Relaxed point defects in Bi3ScO6 (R-3)

Each is one defect in a periodic cell, named by the atoms that it adds and removes. Nearby atoms may have rearranged, and its site needn't be the most stable one. Unless it was free, the lattice is the bulk crystal's, which may come from another functional.

Pd in place of one Bi atom (Bi17O36PdSc6, atomic moments summing to 0.9 μB), loosely relaxed in r2SCAN:
60
Lattice="5.1096 -8.8501 0 -5.1096 -8.8501 0 0 0 -10.6471" pbc="T T T"
Sc -0.031 -17.59 -10.581
O 1.701 -12.304 -9.997
O -0.41 -10.074 -9.978
O -1.35 -13.31 -9.725
O 3.211 -8.882 -9.626
O -3.754 -7.535 -9.64
O 0.632 -1.482 -9.346
Bi 0.987 -8.229 -9.249
Bi -2.494 -5.659 -9.239
Bi 1.471 -3.967 -9.186
Sc 0.009 -11.79 -8.852
Bi 3.5 -10.769 -8.55
Bi -2.651 -9.222 -8.547
O -0.604 -4.479 -8.487
O -1.045 -7.255 -8.361
O 1.861 -6.095 -8.339
Pd -1.194 -14.618 -8.126
O 0.499 -13.65 -7.774
O -1.695 -11.337 -7.68
O 1.282 -10.538 -7.747
Sc -0.002 -5.932 -7.077
O -0.728 -15.691 -6.453
O 3.778 -10.028 -6.52
O -3.37 -9.214 -6.49
O -1.637 -5.689 -5.785
O 1.003 -4.522 -5.846
Bi -2.426 -11.327 -5.677
Bi 1.596 -9.919 -5.677
O 0.645 -7.438 -5.748
Bi 0.809 -14.164 -5.618
Sc 5.063 -8.797 -5.397
Bi -0.851 -3.623 -4.96
Bi -1.538 -7.78 -4.95
Bi 2.437 -6.273 -4.928
O -1.024 -13.148 -4.815
O 1.668 -11.977 -4.827
O -0.698 -10.25 -4.78
O -3.907 -7.42 -4.278
O 3.307 -8.373 -4.244
O 0.421 -1.653 -4.246
Sc -0.015 -11.824 -3.497
O -1.215 -7.243 -2.891
O -0.514 -4.216 -2.935
O 1.905 -6.204 -2.777
O 0.697 -13.385 -2.25
O 1.011 -10.472 -2.221
Bi -3.548 -6.982 -2.158
Bi 0.827 -2.198 -2.191
O -1.613 -11.655 -2.107
Bi 2.73 -8.46 -2.15
Sc 0.012 -5.898 -1.755
O -0.66 -16.129 -1.358
Bi 2.409 -12.277 -1.379
O 4.127 -10.152 -1.375
Bi -0.806 -9.521 -1.386
O -3.503 -9.084 -1.437
Bi -1.634 -13.77 -1.297
O 0.561 -7.672 -0.632
O -1.799 -5.517 -0.638
O 1.259 -4.598 -0.573

N in place of one O atom (Bi18NO35Sc6, charge +1), loosely relaxed in r2SCAN:
60
Lattice="5.1096 -8.8501 0 -5.1096 -8.8501 0 0 0 -10.6471" pbc="T T T"
O 3.318 -8.16 -10.108
O -1.316 -13.122 -9.968
O 1.747 -12.285 -9.995
O -0.453 -10.052 -9.965
Bi 0.861 -8.123 -9.288
O -4.064 -7.501 -9.291
Bi 1.683 -3.977 -9.252
Bi -2.458 -5.516 -9.244
O 0.591 -1.431 -9.184
Sc 0.027 -11.799 -8.863
Bi -0.761 -15.307 -8.526
Bi 3.57 -10.913 -8.467
O -0.964 -7.164 -8.498
O 1.609 -5.989 -8.458
Bi -2.691 -9.245 -8.443
O -0.858 -4.148 -8.266
O 0.509 -13.604 -7.778
O -1.824 -11.446 -7.768
O 1.291 -10.664 -7.669
Sc -0.008 -5.851 -7.072
O -0.459 -15.972 -6.463
O 3.916 -10.299 -6.434
O -3.25 -9.242 -6.387
O -1.729 -5.788 -5.868
O 0.996 -4.483 -5.858
O 0.653 -7.396 -5.843
Bi 0.873 -14.157 -5.676
Bi -2.387 -11.446 -5.678
Bi 1.54 -9.991 -5.662
Sc -5.088 -8.833 -5.315
Bi -1.58 -7.806 -4.991
Bi 2.46 -6.378 -4.961
Bi -0.822 -3.55 -4.95
O -0.588 -10.344 -4.89
O -1.024 -13.204 -4.839
O 1.695 -12.019 -4.843
O -3.779 -7.483 -4.246
O 0.474 -1.766 -4.217
O 3.475 -8.274 -4.146
Sc 0.007 -11.902 -3.517
O -1.342 -7.093 -2.907
O 1.759 -6.374 -2.905
O -0.428 -4.129 -2.871
O 0.84 -13.422 -2.341
O -1.626 -11.648 -2.189
O 0.986 -10.567 -2.186
Bi -3.381 -6.909 -2.168
Bi 0.856 -2.336 -2.181
Bi 2.585 -8.474 -2.113
Sc 0.016 -5.895 -1.785
Bi -1.642 -13.827 -1.367
Bi 2.439 -12.213 -1.403
Bi -0.853 -9.629 -1.387
O 4.186 -10.191 -1.321
O -3.407 -9.022 -1.326
O 0.504 -7.653 -0.679
O -1.793 -5.518 -0.672
O 1.365 -4.649 -0.682
N 3.858 -7.3 -0.59
Sc -5 -8.908 -0.042

N in place of one O atom (Bi18NO35Sc6, charge +3, atomic moments summing to 1.5 μB), loosely relaxed in r2SCAN:
60
Lattice="5.1096 -8.8501 0 -5.1096 -8.8501 0 0 0 -10.6471" pbc="T T T"
O -1.102 -13.197 -10.052
O -0.449 -10.044 -10.006
O 2.053 -11.977 -9.812
O 3.166 -9.007 -9.672
O -4.146 -7.528 -9.39
Bi 0.852 -8.285 -9.276
Bi 1.486 -3.985 -9.255
O 0.53 -1.592 -9.318
Bi -2.329 -5.58 -9.196
Bi -0.883 -15.139 -8.862
Sc -0.043 -11.729 -8.841
Bi 3.388 -10.804 -8.521
Bi -2.817 -9.26 -8.471
O -1.057 -7.231 -8.363
O 1.774 -6.025 -8.356
O -0.589 -4.409 -8.431
O 0.255 -13.594 -7.765
O -1.805 -11.355 -7.788
O 1.16 -10.414 -7.665
Sc 0.094 -5.961 -7.114
O 3.975 -8.75 -6.796
N 4.269 -7.532 -6.728
O -3.391 -9.338 -6.375
O 0.674 -7.571 -5.773
Bi 0.854 -14.019 -5.696
Bi -2.398 -11.401 -5.706
O -1.6 -5.659 -5.716
O 1.022 -4.62 -5.712
Bi 1.372 -9.846 -5.619
O 1.624 -12.151 -4.95
O -0.601 -10.278 -4.873
Sc -4.9 -8.88 -4.927
Bi -1.577 -7.718 -4.893
Bi 2.432 -6.304 -4.906
Bi -0.838 -3.714 -4.914
O -0.995 -13.252 -4.781
O 0.677 -1.801 -4.152
O 3.485 -8.411 -4.116
O -3.804 -7.428 -4.102
Sc 0.04 -11.886 -3.473
O 1.771 -6.332 -2.901
O -0.598 -4.198 -2.889
O -1.266 -7.252 -2.832
O -1.645 -11.629 -2.272
O 1.064 -10.49 -2.301
O 0.733 -13.372 -2.191
Bi 2.718 -8.47 -2.101
Bi 0.941 -2.328 -2.081
Bi -3.507 -6.938 -1.981
Sc 0.011 -5.936 -1.748
Bi -1.585 -13.736 -1.488
Bi 2.517 -12.17 -1.373
O 4.127 -10.241 -1.434
Bi -0.806 -9.496 -1.441
O -3.461 -9.118 -1.301
O -0.686 -16.139 -1.194
O 0.495 -7.701 -0.669
O 1.31 -4.649 -0.657
O -1.748 -5.495 -0.59
Sc 5.045 -8.936 -0.005

N in place of one O atom (Bi18NO35Sc6, atomic moments summing to 0.8 μB), loosely relaxed in r2SCAN:
60
Lattice="5.1096 -8.8501 0 -5.1096 -8.8501 0 0 0 -10.6471" pbc="T T T"
Sc 5.068 -8.85 -10.607
O -1.283 -13.079 -9.998
O 1.786 -12.205 -9.994
O -0.432 -10.004 -9.958
O 0.652 -1.531 -9.354
O 3.414 -8.666 -9.306
O -4.096 -7.536 -9.317
Bi -2.375 -5.457 -9.266
Bi 0.825 -8.231 -9.199
Bi 1.631 -4.023 -9.228
Sc 0.003 -11.789 -8.865
Bi -0.823 -15.383 -8.511
Bi 3.526 -10.728 -8.466
Bi -2.72 -9.258 -8.511
O -1.008 -7.219 -8.382
O -0.678 -4.356 -8.375
O 1.718 -6.042 -8.325
O 0.476 -13.545 -7.767
O -1.787 -11.377 -7.762
O 1.271 -10.482 -7.721
Sc 0.009 -5.881 -7.085
O -0.476 -15.936 -6.459
O -3.379 -9.347 -6.464
O 3.821 -10.145 -6.407
O 0.644 -7.444 -5.775
O 1.019 -4.516 -5.798
Bi 0.859 -14.111 -5.705
Bi -2.449 -11.352 -5.699
O -1.606 -5.671 -5.702
Bi 1.592 -9.927 -5.646
Sc 0.009 -17.681 -5.31
Bi 2.451 -6.275 -4.989
O -0.99 -13.223 -4.854
Bi -1.484 -7.773 -4.925
Bi -0.829 -3.62 -4.93
O 1.649 -12 -4.823
O -0.685 -10.265 -4.84
O 3.348 -8.369 -4.241
O -3.883 -7.478 -4.204
O 0.543 -1.709 -4.154
Sc -0.057 -11.83 -3.546
O -1.012 -7.346 -2.904
O 1.909 -6.178 -2.888
O -0.463 -4.162 -2.893
O -1.793 -11.736 -2.322
O 0.624 -13.342 -2.205
O 0.909 -10.495 -2.217
Bi 2.692 -8.361 -2.184
Bi -3.668 -6.919 -2.14
Bi 0.849 -2.258 -2.111
Sc 0.02 -5.887 -1.789
Bi -1.594 -13.758 -1.402
Bi 2.395 -12.177 -1.41
Bi -0.807 -9.413 -1.391
N -0.7 -16.009 -1.331
O 4.03 -10.131 -1.313
O -3.546 -9.018 -1.343
O 0.458 -7.685 -0.628
O -1.668 -5.36 -0.64
O 1.372 -4.721 -0.62

N in place of one O atom (Bi18NO35Sc6, charge +2, atomic moments summing to 0.7 μB), loosely relaxed in r2SCAN:
60
Lattice="5.1096 -8.8501 0 -5.1096 -8.8501 0 0 0 -10.6471" pbc="T T T"
O -1.24 -12.987 -10.049
O -0.453 -10.023 -9.985
O 2.053 -11.969 -9.805
O 3.217 -8.944 -9.666
Bi 0.824 -8.266 -9.261
O -4.14 -7.611 -9.346
Bi 1.546 -3.986 -9.251
O 0.554 -1.612 -9.319
Bi -2.342 -5.53 -9.191
Bi -0.915 -15.313 -8.758
Sc -0.062 -11.756 -8.836
Bi 3.421 -10.743 -8.498
Bi -2.783 -9.255 -8.466
O -1.067 -7.238 -8.362
O 1.75 -6.054 -8.35
O -0.615 -4.422 -8.398
O 0.24 -13.633 -7.791
O -1.799 -11.383 -7.738
O 1.174 -10.402 -7.657
Sc 0.089 -5.951 -7.102
O 3.986 -8.832 -6.807
N 4.347 -7.555 -6.728
O -3.319 -9.325 -6.359
O 0.683 -7.584 -5.774
Bi 0.854 -14.047 -5.724
Bi -2.41 -11.392 -5.679
O -1.594 -5.686 -5.713
O 1.023 -4.611 -5.722
Bi 1.398 -9.853 -5.606
Sc -4.974 -8.804 -5.047
Bi -0.844 -3.685 -4.959
O 1.628 -12.164 -4.939
O -0.586 -10.296 -4.867
Bi -1.576 -7.736 -4.891
Bi 2.458 -6.339 -4.913
O -0.977 -13.283 -4.772
O 0.569 -1.77 -4.223
O 3.443 -8.373 -4.102
O -3.814 -7.383 -4.134
Sc 0.057 -11.904 -3.48
O 1.773 -6.349 -2.899
O -0.594 -4.205 -2.93
O -1.252 -7.263 -2.828
O -1.645 -11.644 -2.301
O 1.058 -10.495 -2.286
Bi 0.909 -2.324 -2.159
O 0.725 -13.369 -2.149
Bi 2.717 -8.437 -2.086
Bi -3.53 -6.936 -2.009
Sc 0.009 -5.921 -1.755
Bi -1.585 -13.685 -1.413
O 4.134 -10.27 -1.416
Bi -0.808 -9.502 -1.432
O -0.622 -16.19 -1.268
Bi 2.518 -12.165 -1.34
O -3.441 -9.134 -1.337
O 0.479 -7.683 -0.66
O 1.282 -4.603 -0.668
O -1.733 -5.463 -0.585
Sc -0.017 -0.114 -0.027

N in place of one O atom (Bi18NO35Sc6, charge -1), loosely relaxed in r2SCAN:
60
Lattice="5.1096 -8.8501 0 -5.1096 -8.8501 0 0 0 -10.6471" pbc="T T T"
O -1.328 -12.967 -10.028
O 1.769 -12.24 -10.02
O -0.479 -10.034 -9.971
O 3.433 -8.684 -9.353
O -4.072 -7.58 -9.321
Bi -2.437 -5.477 -9.252
O 0.684 -1.565 -9.337
Bi 0.809 -8.205 -9.212
Bi 1.59 -3.996 -9.232
Sc -0.004 -11.802 -8.86
Bi -0.89 -15.431 -8.529
Bi 3.515 -10.754 -8.514
Bi -2.717 -9.251 -8.484
O -1.016 -7.237 -8.389
O 1.675 -6.097 -8.437
O -0.707 -4.364 -8.428
O 0.502 -13.56 -7.828
O -1.765 -11.409 -7.703
O 1.296 -10.544 -7.742
Sc 0.021 -5.862 -7.102
O 3.857 -10.195 -6.454
N -0.667 -15.879 -6.415
O -3.369 -9.295 -6.437
O 1.051 -4.461 -5.926
Bi 0.722 -14.24 -5.777
O 0.695 -7.407 -5.814
O -1.615 -5.727 -5.785
Bi -2.41 -11.399 -5.663
Bi 1.597 -9.902 -5.681
Sc 5.08 -8.845 -5.343
Bi -1.55 -7.766 -4.963
Bi 2.474 -6.348 -4.97
Bi -0.863 -3.583 -4.979
O -0.975 -13.111 -4.874
O -0.599 -10.261 -4.861
O 1.814 -11.851 -4.687
O 3.3 -8.41 -4.177
O -3.836 -7.54 -4.22
O 0.402 -1.739 -4.185
Sc 0.062 -11.799 -3.566
O -1.245 -7.219 -2.902
O -0.441 -4.174 -2.93
O 1.809 -6.393 -2.792
O -1.66 -11.616 -2.274
O 0.651 -13.354 -2.228
O 0.991 -10.453 -2.183
Bi -3.541 -6.982 -2.155
Bi 0.82 -2.325 -2.152
Bi 2.675 -8.387 -2.109
Sc 0.011 -5.9 -1.764
Bi -1.582 -13.646 -1.409
Bi 2.419 -12.223 -1.422
Bi -0.84 -9.513 -1.387
O -0.627 -16.196 -1.332
O -3.444 -9.052 -1.319
O 4.12 -10.269 -1.241
O -1.775 -5.454 -0.669
O 1.255 -4.558 -0.652
O 0.451 -7.655 -0.614
Sc 0.012 -0.028 0

C in place of one O atom (Bi18CO35Sc6, charge -2), loosely relaxed in r2SCAN:
60
Lattice="5.1096 -8.8501 0 -5.1096 -8.8501 0 0 0 -10.6471" pbc="T T T"
Sc 5.051 -8.895 -10.621
O -1.3 -13.119 -9.955
O 1.736 -12.276 -10.045
O -0.451 -10.034 -9.921
O -4.057 -7.597 -9.265
Bi -2.402 -5.469 -9.283
O 0.668 -1.572 -9.295
O 3.448 -8.688 -9.21
Bi 0.825 -8.248 -9.198
Bi 1.651 -4.072 -9.222
Sc -0.004 -11.814 -8.871
Bi -0.806 -15.422 -8.571
Bi 3.566 -10.768 -8.467
Bi -2.7 -9.286 -8.498
O -1.005 -7.241 -8.398
O -0.722 -4.386 -8.361
O 1.708 -6.091 -8.308
O 0.537 -13.569 -7.769
O -1.785 -11.444 -7.732
O 1.304 -10.557 -7.721
Sc -0.017 -5.898 -7.078
O -0.448 -15.942 -6.486
O 3.91 -10.204 -6.436
O -3.327 -9.327 -6.434
O 0.628 -7.454 -5.787
O 0.981 -4.498 -5.826
Bi 0.838 -14.12 -5.696
Bi -2.418 -11.364 -5.672
Bi 1.571 -9.954 -5.677
O -1.645 -5.726 -5.715
Sc 0.012 -17.672 -5.33
O -0.566 -10.279 -5.069
Bi 2.447 -6.323 -5
O -1.027 -13.214 -4.865
Bi -1.517 -7.805 -4.899
Bi -0.841 -3.606 -4.916
O 1.639 -11.987 -4.831
O 3.41 -8.283 -4.259
O -3.867 -7.5 -4.212
O 0.433 -1.712 -4.14
Sc -0.107 -11.788 -3.543
O -0.929 -7.439 -2.896
O 1.85 -6.201 -2.934
O -0.479 -4.222 -2.911
O -1.907 -11.124 -2.77
O 0.689 -13.342 -2.324
O 0.826 -10.548 -2.179
Bi 2.727 -8.362 -2.156
Bi -3.8 -6.895 -2.103
Bi 0.976 -2.241 -2.144
Sc 0.035 -5.91 -1.782
Bi 2.417 -12.192 -1.45
Bi -1.603 -13.846 -1.432
Bi -0.872 -9.389 -1.422
O -3.564 -9.067 -1.313
C -0.784 -15.924 -1.166
O 4.024 -10.171 -1.248
O -1.683 -5.365 -0.656
O 0.555 -7.663 -0.599
O 1.328 -4.791 -0.573

C in place of one O atom (Bi18CO35Sc6), loosely relaxed in r2SCAN:
60
Lattice="5.1096 -8.8501 0 -5.1096 -8.8501 0 0 0 -10.6471" pbc="T T T"
O 0.171 -15.831 -10.551
O 1.748 -12.351 -9.993
O -1.352 -13.222 -9.835
O -0.545 -10.028 -9.823
Bi -2.386 -5.5 -9.314
O 0.733 -1.517 -9.312
O 3.488 -8.72 -9.236
Bi 0.803 -8.316 -9.184
Bi 1.545 -4.056 -9.201
Sc 0.009 -11.86 -8.835
Bi -1.059 -15.307 -8.487
Bi 3.534 -10.747 -8.399
Bi -2.571 -9.433 -8.436
O -0.943 -7.294 -8.362
O -0.742 -4.486 -8.417
O 1.801 -6.077 -8.28
O -1.818 -11.319 -7.756
O 0.399 -13.565 -7.714
O 1.332 -10.582 -7.702
Sc 0.032 -5.942 -7.015
O -0.533 -15.915 -6.387
O 3.916 -10.137 -6.411
O -3.283 -9.361 -6.381
O 0.991 -4.465 -5.873
O 0.699 -7.488 -5.779
Bi 0.849 -14.14 -5.669
O -1.572 -5.748 -5.692
Bi 1.581 -9.953 -5.638
Bi -2.476 -11.354 -5.549
Sc -5.075 -8.822 -5.296
O -0.533 -10.304 -5.092
Bi -1.46 -7.859 -4.917
Bi 2.553 -6.346 -4.893
Bi -0.846 -3.654 -4.922
O -0.993 -13.291 -4.78
O 1.644 -12.002 -4.81
O -3.775 -7.49 -4.267
O 0.506 -1.749 -4.192
O 3.508 -8.247 -4.077
Sc -0.065 -11.808 -3.547
O -1.942 -11.082 -2.95
O -0.854 -7.513 -2.884
O -0.437 -4.286 -2.932
O 2.007 -6.213 -2.763
O 0.733 -13.359 -2.308
Bi -3.731 -6.892 -2.194
Bi 1.042 -2.262 -2.213
O 0.826 -10.54 -2.14
Bi 2.712 -8.421 -2.042
Sc 0.068 -5.929 -1.761
Bi -1.622 -13.749 -1.386
Bi 2.435 -12.226 -1.429
Bi -0.882 -9.367 -1.444
O -3.598 -9.075 -1.373
O 3.996 -10.214 -1.302
C -0.678 -15.805 -1.084
O 0.506 -7.714 -0.58
O -1.652 -5.378 -0.646
O 1.32 -4.801 -0.528
Sc -0.083 -0.21 -0.019

C in place of one O atom (Bi18CO35Sc6, charge +2), loosely relaxed in r2SCAN:
60
Lattice="5.1096 -8.8501 0 -5.1096 -8.8501 0 0 0 -10.6471" pbc="T T T"
O -1.34 -12.752 -10.1
O -0.483 -9.952 -9.948
O 2.044 -11.934 -9.82
O 3.231 -8.924 -9.65
O -4.163 -7.611 -9.348
O 0.57 -1.62 -9.323
Bi 0.819 -8.254 -9.249
Bi -2.335 -5.543 -9.188
Bi 1.537 -3.936 -9.246
Bi -0.98 -15.282 -8.9
Sc -0.102 -11.715 -8.831
Bi 3.384 -10.762 -8.511
Bi -2.793 -9.253 -8.447
O -1.063 -7.219 -8.359
O -0.662 -4.392 -8.355
O 1.752 -6.023 -8.343
O 0.179 -13.617 -7.865
O -1.825 -11.344 -7.712
O 1.185 -10.411 -7.654
Sc 0.09 -5.933 -7.1
C -0.732 -16.363 -6.826
O 4.104 -8.723 -6.798
O -3.35 -9.335 -6.335
Bi 0.802 -14.116 -5.815
O 0.673 -7.557 -5.755
O -1.567 -5.688 -5.688
O 1.041 -4.615 -5.695
Bi -2.421 -11.385 -5.646
Bi 1.393 -9.913 -5.585
Sc -4.922 -8.806 -4.956
O 1.642 -12.153 -4.934
Bi -1.534 -7.736 -4.876
Bi 2.444 -6.316 -4.919
Bi -0.875 -3.722 -4.93
O -0.959 -13.328 -4.821
O -0.581 -10.307 -4.846
O 0.62 -1.77 -4.175
O 3.435 -8.449 -4.13
O -3.789 -7.364 -4.099
Sc 0.066 -11.967 -3.488
O 1.81 -6.324 -2.905
O -0.604 -4.226 -2.915
O -1.198 -7.321 -2.811
O -1.694 -11.729 -2.394
O 1.053 -10.536 -2.284
O 0.707 -13.407 -2.128
Bi 2.743 -8.467 -2.11
Bi 0.941 -2.35 -2.127
Bi -3.539 -6.939 -1.991
Sc 0.012 -5.929 -1.744
O -0.572 -16.268 -1.359
Bi -1.597 -13.685 -1.384
Bi 2.524 -12.159 -1.359
O 4.117 -10.296 -1.399
Bi -0.803 -9.493 -1.431
O -3.41 -9.162 -1.316
O 0.473 -7.708 -0.663
O 1.271 -4.618 -0.652
O -1.698 -5.457 -0.561
Sc -0.009 -0.131 -0.021

C in place of one O atom (Bi18CO35Sc6, charge +4), loosely relaxed in r2SCAN:
60
Lattice="5.1096 -8.8501 0 -5.1096 -8.8501 0 0 0 -10.6471" pbc="T T T"
Sc -5.023 -8.925 -10.577
O 0.697 -15.832 -10.049
O -1.322 -13.068 -9.938
O 1.757 -12.271 -9.906
O -0.586 -9.999 -9.931
O 3.423 -8.542 -9.537
Bi 1.548 -3.995 -9.268
Bi 0.842 -8.193 -9.166
O 0.614 -1.406 -9.156
Bi -2.575 -5.437 -9.137
Sc -0.009 -11.785 -8.818
Bi -0.939 -15.354 -8.573
Bi 3.539 -10.768 -8.537
Bi -2.521 -9.331 -8.468
O 1.58 -6.034 -8.424
O -1.019 -7.292 -8.344
O -0.776 -4.26 -8.331
O -1.814 -11.29 -7.775
O 0.446 -13.507 -7.689
O 1.209 -10.443 -7.704
Sc -0.1 -5.872 -7.134
O -0.26 -16.1 -6.61
O 3.867 -10.273 -6.473
O -3.104 -9.282 -6.349
O -1.719 -5.729 -5.758
Bi 0.798 -14.149 -5.691
Bi 1.539 -9.972 -5.678
O 0.557 -7.45 -5.747
O 1.005 -4.635 -5.709
Bi -2.368 -11.372 -5.632
Sc -4.986 -9.023 -5.627
O 1.662 -12.033 -4.89
Bi -1.435 -7.751 -4.88
Bi 2.279 -6.217 -4.944
Bi -0.893 -3.621 -4.948
O -0.595 -10.257 -4.832
O -1.013 -13.202 -4.707
O 0.58 -1.848 -4.322
O 3.817 -8.41 -3.861
O -4.355 -7.691 -3.881
Sc 0.075 -11.819 -3.526
C -0.344 -16.693 -3.196
O 1.626 -6.543 -2.942
O -1.379 -7.119 -2.769
O -0.488 -4.1 -2.833
O 1.221 -10.289 -2.272
O -1.584 -11.635 -2.154
Bi 0.812 -2.356 -2.217
O 0.753 -13.221 -2.108
Bi 2.423 -8.493 -1.844
Bi -3.368 -6.8 -1.73
Sc 0.008 -5.891 -1.731
Bi -1.502 -13.616 -1.342
Bi 2.488 -12.161 -1.309
O 4.212 -10.151 -1.283
Bi -0.997 -9.506 -1.347
O -3.199 -8.938 -1.027
O 0.555 -7.702 -0.653
O 1.334 -4.555 -0.722
O -1.826 -5.519 -0.569

C in place of one O atom (Bi18CO35Sc6, charge -1, atomic moments summing to 0.7 μB), loosely relaxed in r2SCAN:
60
Lattice="5.1096 -8.8501 0 -5.1096 -8.8501 0 0 0 -10.6471" pbc="T T T"
Sc -0.028 -0.055 -10.601
O -1.306 -13.04 -10.007
O 1.772 -12.246 -10.013
O -0.422 -10.019 -9.956
O -4.063 -7.596 -9.274
Bi -2.391 -5.459 -9.288
O 0.664 -1.575 -9.33
O 3.456 -8.684 -9.231
Bi 0.828 -8.227 -9.207
Bi 1.64 -4.034 -9.228
Sc 0.006 -11.801 -8.873
Bi -0.812 -15.422 -8.575
Bi -2.699 -9.271 -8.504
Bi 3.537 -10.752 -8.446
O -1.003 -7.253 -8.381
O 1.709 -6.074 -8.351
O -0.705 -4.378 -8.374
O 0.526 -13.56 -7.798
O -1.775 -11.43 -7.74
O 1.278 -10.513 -7.707
Sc 0.003 -5.895 -7.091
O -0.449 -15.946 -6.504
O -3.348 -9.355 -6.46
O 3.859 -10.182 -6.407
O 0.652 -7.453 -5.801
O 1.01 -4.506 -5.834
Bi 0.855 -14.13 -5.733
Bi -2.428 -11.38 -5.692
O -1.612 -5.692 -5.718
Bi 1.574 -9.94 -5.643
Sc -5.091 -8.826 -5.333
Bi 2.452 -6.306 -5.013
O -0.991 -13.221 -4.884
O -0.634 -10.283 -4.903
Bi -1.501 -7.781 -4.923
Bi -0.835 -3.608 -4.944
O 1.666 -12.003 -4.828
O 3.386 -8.318 -4.275
O -3.858 -7.49 -4.237
O 0.512 -1.711 -4.152
Sc -0.05 -11.843 -3.543
O -0.931 -7.388 -2.929
O 1.87 -6.175 -2.932
O -0.487 -4.182 -2.914
O -1.813 -11.617 -2.4
O 0.66 -13.349 -2.252
O 0.874 -10.539 -2.203
Bi 2.688 -8.354 -2.197
Bi -3.724 -6.901 -2.132
Bi 0.873 -2.257 -2.116
Sc 0.023 -5.898 -1.809
Bi -1.623 -13.751 -1.416
Bi 2.415 -12.186 -1.432
Bi -0.813 -9.417 -1.401
O 4.022 -10.148 -1.278
O -3.546 -9.059 -1.329
C -0.742 -15.96 -1.243
O -1.662 -5.346 -0.654
O 0.482 -7.666 -0.616
O 1.35 -4.711 -0.624

C in place of one O atom (Bi18CO35Sc6, charge +1, atomic moments summing to 0.6 μB), loosely relaxed in r2SCAN:
60
Lattice="5.1096 -8.8501 0 -5.1096 -8.8501 0 0 0 -10.6471" pbc="T T T"
O -1.351 -12.738 -10.087
O -0.497 -9.962 -9.93
O 2.069 -11.906 -9.819
O 3.255 -8.897 -9.643
O -4.124 -7.623 -9.394
O 0.582 -1.608 -9.308
Bi 0.803 -8.238 -9.217
Bi -2.342 -5.515 -9.2
Bi 1.544 -3.937 -9.246
Bi -0.959 -15.339 -8.835
Sc -0.1 -11.722 -8.809
Bi 3.411 -10.709 -8.474
Bi -2.792 -9.241 -8.445
O -1.075 -7.204 -8.369
O 1.7 -6.046 -8.425
O -0.683 -4.375 -8.366
O 0.192 -13.616 -7.873
O -1.825 -11.364 -7.692
O 1.194 -10.44 -7.629
Sc 0.095 -5.905 -7.104
O 4.029 -8.71 -6.741
C 4.247 -7.41 -6.744
O -3.338 -9.347 -6.333
Bi 0.768 -14.233 -5.843
O 0.676 -7.554 -5.796
O 1.037 -4.52 -5.815
O -1.545 -5.705 -5.692
Bi -2.448 -11.392 -5.643
Bi 1.433 -9.935 -5.565
Sc -4.96 -8.781 -5.019
Bi -0.906 -3.71 -4.963
O 1.677 -12.144 -4.892
Bi -1.498 -7.753 -4.888
Bi 2.491 -6.348 -4.94
O -0.938 -13.357 -4.831
O -0.555 -10.319 -4.841
O 0.545 -1.75 -4.214
O 3.422 -8.374 -4.096
O -3.789 -7.359 -4.121
Sc 0.087 -11.998 -3.507
O -0.57 -4.252 -2.958
O -1.165 -7.332 -2.825
O 1.851 -6.377 -2.795
O -1.675 -11.749 -2.396
O 1.032 -10.557 -2.248
Bi 0.93 -2.36 -2.173
O 0.712 -13.442 -2.13
Bi 2.712 -8.398 -2.084
Bi -3.539 -6.935 -2.015
Sc 0.025 -5.931 -1.743
O -0.559 -16.276 -1.37
Bi -1.592 -13.687 -1.365
O 4.145 -10.355 -1.357
Bi -0.804 -9.519 -1.414
Bi 2.538 -12.138 -1.35
O -3.417 -9.184 -1.344
O 1.26 -4.578 -0.66
O 0.449 -7.707 -0.63
O -1.7 -5.444 -0.573
Sc 0.006 -0.145 -0.04

C in place of one O atom (Bi18CO35Sc6, charge +3, atomic moments summing to 0.7 μB), loosely relaxed in r2SCAN:
60
Lattice="5.1096 -8.8501 0 -5.1096 -8.8501 0 0 0 -10.6471" pbc="T T T"
Sc 5.012 -8.883 -10.64
O -0.534 -10.097 -10.135
O 1.8 -12.234 -10.018
O -1.385 -13.134 -9.825
O 0.65 -1.626 -9.46
O 3.475 -8.6 -9.261
Bi 0.88 -8.21 -9.326
Bi -2.502 -5.413 -9.342
Bi 1.385 -3.894 -9.23
Sc 0.035 -11.764 -8.877
Bi -2.445 -9.344 -8.945
Bi -1.187 -15.137 -8.519
O -1.01 -7.41 -8.454
O 1.581 -6.148 -8.55
O -0.796 -4.444 -8.459
Bi 3.495 -10.673 -8.427
O -4.17 -7.661 -8.239
O 0.656 -13.458 -7.784
O -1.685 -11.253 -7.798
O 1.256 -10.382 -7.778
Sc -0.117 -6.011 -7.154
C -4.343 -8.048 -7.045
O -3.586 -9.035 -6.654
O 3.827 -10.231 -6.337
O -1.82 -5.754 -5.871
O 0.958 -4.616 -5.887
Bi 0.94 -13.989 -5.759
Bi -2.326 -11.455 -5.768
O 0.612 -7.439 -5.763
Bi 1.484 -9.901 -5.671
O -1.097 -13.074 -4.962
Bi 2.331 -6.248 -4.983
Bi -0.804 -3.573 -5.013
Sc -0.067 -0.124 -5.049
O 1.599 -12.079 -4.914
O -0.696 -10.265 -4.864
Bi -1.636 -7.785 -4.911
O 3.278 -8.394 -4.229
O 0.532 -1.888 -4.238
O -3.826 -7.785 -4.02
Sc -0.075 -11.828 -3.528
O -1.248 -7.103 -2.941
O 1.822 -6.229 -2.89
O -0.385 -4.061 -2.893
O -1.741 -11.705 -2.272
O 0.953 -10.395 -2.337
O 0.63 -13.329 -2.21
Bi 2.688 -8.382 -2.168
Bi 0.836 -2.428 -2.124
Bi -3.554 -6.86 -2.047
Sc -0.015 -5.863 -1.802
Bi -0.846 -9.402 -1.524
Bi 2.405 -12.159 -1.45
O 4.127 -10.137 -1.355
O -0.609 -16.188 -1.345
Bi -1.605 -13.688 -1.327
O 0.428 -7.662 -0.753
O -1.776 -5.328 -0.742
O 1.203 -4.425 -0.665
O -3.214 -8.509 -0.47
